Relaxed surfaces of TeBa2Sb2Mg2 (R-3m)

Miller indices refer to the conventional cell with roughly a = 4.8 Å, c = 36.5 Å. A slab's termination, or an adsorbate's site, needn't be the most stable one. Unless it was free, the lattice is the bulk crystal's, which may come from another functional.

A (01-15) slab (8 Ba, 8 Mg, 8 Sb and 4 Te atoms), relaxed in r2SCAN+rVV10:
28
Lattice="4.8133 0 0 2.4067 14.1082 0 0 0 28.8873" pbc="T T F"
Mg 4.813 4.47 8.468
Sb 2.407 3.061 8.703
Ba 4.813 0.49 8.833
Te 4.813 12.126 8.863
Ba 2.407 9.626 9.143
Sb 4.813 7.065 9.38
Mg 2.407 5.674 10.235
Mg 2.407 2.47 11.55
Sb 4.813 1.006 12.28
Ba 4.813 12.517 12.35
Te 2.407 10.016 12.555
Ba 4.813 7.514 12.869
Sb 2.407 4.94 13.048
Mg 4.813 3.498 13.775
Mg 4.813 0.347 15.112
Sb 4.813 13.013 15.839
Ba 2.407 10.439 16.019
Te 4.813 7.937 16.332
Ba 2.407 5.436 16.537
Sb 4.813 2.839 16.607
Mg 2.407 1.375 17.337
Mg 4.813 12.279 18.652
Sb 2.407 10.888 19.507
Ba 4.813 8.327 19.744
Te 2.407 5.827 20.025
Ba 4.813 3.355 20.055
Sb 2.407 0.784 20.184
Mg 2.407 13.483 20.419

A (01-18) slab (8 Ba, 8 Mg, 8 Sb and 4 Te atoms), relaxed in r2SCAN+rVV10:
28
Lattice="4.8133 0 0 0 16.5632 0 0 0 26.6666" pbc="T T F"
Sb 0 5.993 7.991
Ba 2.407 8.496 8.25
Mg 2.407 4.717 8.568
Te 0 11.044 8.576
Ba 2.407 13.406 9.024
Mg 2.407 0.787 9.547
Sb 0 15.963 9.493
Sb 2.407 3.122 11.037
Mg 0 1.589 11.548
Ba 0 5.743 11.47
Te 2.407 8.214 11.742
Ba 0 10.653 12.031
Mg 0 14.78 12.148
Sb 2.407 13.215 12.523
Sb 0 0.329 14.143
Mg 2.407 15.327 14.519
Ba 2.407 2.891 14.636
Te 0 5.33 14.925
Mg 2.407 11.955 15.118
Ba 2.407 7.8 15.196
Sb 0 10.422 15.629
Mg 0 12.756 17.119
Sb 2.407 14.144 17.173
Ba 0 0.137 17.643
Te 2.407 2.499 18.091
Mg 0 8.826 18.099
Ba 0 5.048 18.417
Sb 2.407 7.55 18.675
